Relaxed structures: I-42d MgGeAs2(001) on P3121 BaZnO2(01-12)

2 cells of MgGeAs2(001) on 1 of BaZnO2(01-12), with [010] along [2-1-10]; the film is strained by +2.3% and −1.4% in the plane and −0.6% along its normal. The learned potential PET-MAD placed the film on the substrate, for up to three pairs of terminations. DFT then relaxed up to 6 Å on each side of the interface, with the rest of the substrate held and the rest of the film rigid, and the same atoms of each slab alone.

The interface (32 As, 21 Ba, 16 Ge, 16 Mg, 42 O and 21 Zn atoms), relaxed in r2SCAN+rVV10:
148
Lattice="5.8628 0 0 0 12.1664 0 0 0 56" pbc="T T F"
O 5.494 4.646 7.242
O 2.184 8.601 7.564
Ba 0.951 2.705 8.03
Ba 0.938 6.504 8.141
O 4.271 2.102 8.331
Zn 3.776 8.876 8.322
Zn 4.161 4.153 8.408
Ba 0.9 10.531 8.372
O 4.136 10.837 8.525
Zn 3.622 0.426 8.556
O 2.493 4.559 9.229
O 5.131 8.227 9.409
O 1.939 0.644 9.612
O 5.36 4.191 10.249
Zn 1.229 4.691 10.805
O 1.283 10.137 10.943
Ba 3.809 2.365 11.048
Ba 3.975 6.27 11.036
Zn 0.51 8.388 11.012
O 1.332 6.688 11.148
Ba 3.903 10.457 11.169
Zn 1.193 12.135 11.242
O 5.353 0.359 12.011
O 2.119 3.97 12.347
O 5.044 8.648 12.545
O 2.423 0.03 12.88
Zn 4.147 0.458 13.602
O 4.259 5.894 13.695
Zn 3.432 4.169 13.829
Ba 1.014 6.25 13.794
Ba 0.904 10.252 13.829
Ba 1.014 2.089 13.864
O 4.259 2.444 13.963
Zn 4.147 7.881 14.056
O 2.423 8.308 14.778
O 5.044 11.857 15.113
O 2.112 4.41 15.342
O 5.354 7.959 15.676
Zn 1.215 8.387 16.398
O 1.328 1.656 16.492
Ba 3.945 2.012 16.591
Ba 3.836 6.015 16.625
Zn 0.501 12.098 16.625
Ba 3.945 10.017 16.66
O 1.328 10.373 16.759
Zn 1.215 3.643 16.853
O 5.354 4.071 17.575
O 2.112 7.619 17.909
O 5.044 0.172 18.138
O 2.423 3.721 18.473
Zn 4.147 4.149 19.195
O 4.259 9.585 19.288
Ba 0.904 1.777 19.422
Zn 3.432 7.86 19.422
Ba 1.014 9.941 19.387
Ba 1.014 5.78 19.457
O 4.259 6.135 19.556
Zn 4.147 11.572 19.649
O 2.423 11.999 20.371
O 5.044 3.382 20.706
O 2.084 8.148 20.897
O 5.362 11.682 21.289
O 1.298 5.435 21.996
Zn 1.243 12.092 21.983
Ba 3.853 9.674 22.145
O 1.374 1.9 22.184
Zn 0.666 3.668 22.18
Ba 3.999 1.625 22.272
Ba 3.894 5.549 22.304
Zn 1.187 7.389 22.376
O 5.333 7.648 23.157
O 2.091 11.568 23.662
O 5.393 3.67 23.808
O 2.416 7.572 24.017
O 2.515 3.794 24.443
O 4.423 9.963 24.661
Ba 1.191 1.751 24.792
Zn 4.125 7.966 24.769
Zn 3.601 11.602 24.93
Ba 0.843 5.656 24.954
Ba 0.976 9.488 25.04
Zn 4.141 3.342 25.202
O 4.355 1.186 25.257
O 5.264 7.603 26.252
Mg 4.459 0.987 27.197
As 3.05 10.771 27.429
As 4.259 3.547 27.66
Ge 2.246 5.018 27.896
Mg 4.553 8.148 27.898
Ge 0.898 11.658 28.277
As 0.254 3.88 29.248
As 3.168 0.131 29.387
As 3.231 6.499 29.509
As 0.137 9.704 29.497
Mg 1.426 1.919 30.585
Mg 1.605 8.001 30.821
Ge 4.607 5.036 30.853
Ge 4.499 10.899 30.955
As 3.18 3.388 32.083
As 5.862 0.362 32.179
As 0.058 6.489 32.271
As 3.15 9.459 32.3
Ge 4.525 1.883 33.586
Mg 1.593 4.923 33.599
Ge 4.525 7.966 33.586
Mg 1.593 11.006 33.599
As 3.057 0.523 34.965
As 0.131 3.24 34.966
As 3.057 6.606 34.965
As 0.131 9.323 34.966
Mg 4.528 4.925 36.326
Mg 4.528 11.008 36.326
Ge 1.595 1.883 36.352
Ge 1.595 7.966 36.352
As 0.265 0.36 37.718
As 2.927 3.407 37.716
As 0.265 6.443 37.718
As 2.927 9.49 37.716
Mg 4.525 1.881 39.103
Ge 1.594 4.925 39.089
Mg 4.525 7.964 39.103
Ge 1.594 11.008 39.089
As 3.062 0.198 40.469
As 0.125 3.565 40.468
As 3.062 6.281 40.469
As 0.125 9.648 40.468
Mg 1.597 1.883 41.829
Mg 1.597 7.966 41.829
Ge 4.526 4.924 41.856
Ge 4.526 11.007 41.856
As 5.858 0.365 43.219
As 3.196 3.402 43.221
As 5.858 6.448 43.219
As 3.196 9.485 43.221
Ge 4.528 1.913 44.555
Ge 4.528 7.996 44.555
Mg 1.576 4.866 44.658
Mg 1.576 10.95 44.658
As 3.088 0.532 45.926
As 3.088 6.615 45.926
As 0.019 3.257 46.102
As 0.019 9.341 46.102
Ge 1.231 1.424 47.148
Ge 1.231 7.507 47.148
Mg 4.663 5.259 47.491
Mg 4.663 11.342 47.491
As 0.894 5.973 48.79
As 0.894 12.057 48.79

The strained slab of I-42d MgGeAs2(001) alone (32 As, 16 Ge and 16 Mg atoms), relaxed in r2SCAN+rVV10:
64
Lattice="5.8628 0 0 0 12.1664 0 0 0 34.56" pbc="T T F"
As 4.341 3.697 6.53
As 3.15 11.085 6.575
Ge 2.167 4.925 6.842
Mg 4.752 1.238 6.971
Ge 1.01 11.692 7.546
Mg 3.973 8.782 7.703
As 0.18 3.847 8.325
As 3.133 6.444 8.521
As 3.214 0.155 8.757
As 0.264 9.724 8.773
Mg 1.453 2.021 9.762
Ge 4.572 5.051 9.932
Mg 1.611 7.864 10.052
Ge 4.611 10.931 10.241
As 3.182 3.431 11.273
As 0.065 0.435 11.407
As 5.859 6.451 11.457
As 3.167 9.458 11.459
Ge 4.535 1.907 12.777
Mg 1.604 4.946 12.791
Ge 4.535 7.99 12.777
Mg 1.604 11.03 12.791
As 3.067 0.547 14.157
As 0.141 3.264 14.157
As 3.067 6.63 14.157
As 0.141 9.347 14.157
Ge 1.605 1.907 15.544
Mg 4.538 4.949 15.518
Ge 1.605 7.99 15.544
Mg 4.538 11.032 15.518
As 0.275 0.384 16.91
As 2.937 3.431 16.908
As 0.275 6.467 16.91
As 2.937 9.514 16.908
Mg 4.535 1.905 18.294
Ge 1.604 4.949 18.281
Mg 4.535 7.988 18.294
Ge 1.604 11.032 18.281
As 3.073 0.222 19.661
As 0.135 3.589 19.66
As 3.073 6.305 19.661
As 0.135 9.672 19.66
Mg 1.607 1.907 21.021
Ge 4.536 4.948 21.047
Mg 1.607 7.99 21.021
Ge 4.536 11.031 21.047
As 0.005 0.389 22.411
As 3.206 3.426 22.413
As 0.005 6.472 22.411
As 3.206 9.509 22.413
Ge 4.538 1.936 23.747
Ge 4.538 8.02 23.747
Mg 1.586 4.89 23.85
Mg 1.586 10.973 23.85
As 3.099 0.556 25.118
As 3.099 6.639 25.118
As 0.029 3.281 25.294
As 0.029 9.364 25.294
Ge 1.241 1.448 26.339
Ge 1.241 7.531 26.339
Mg 4.673 5.283 26.683
Mg 4.673 11.366 26.683
As 0.904 5.997 27.981
As 0.904 12.081 27.981
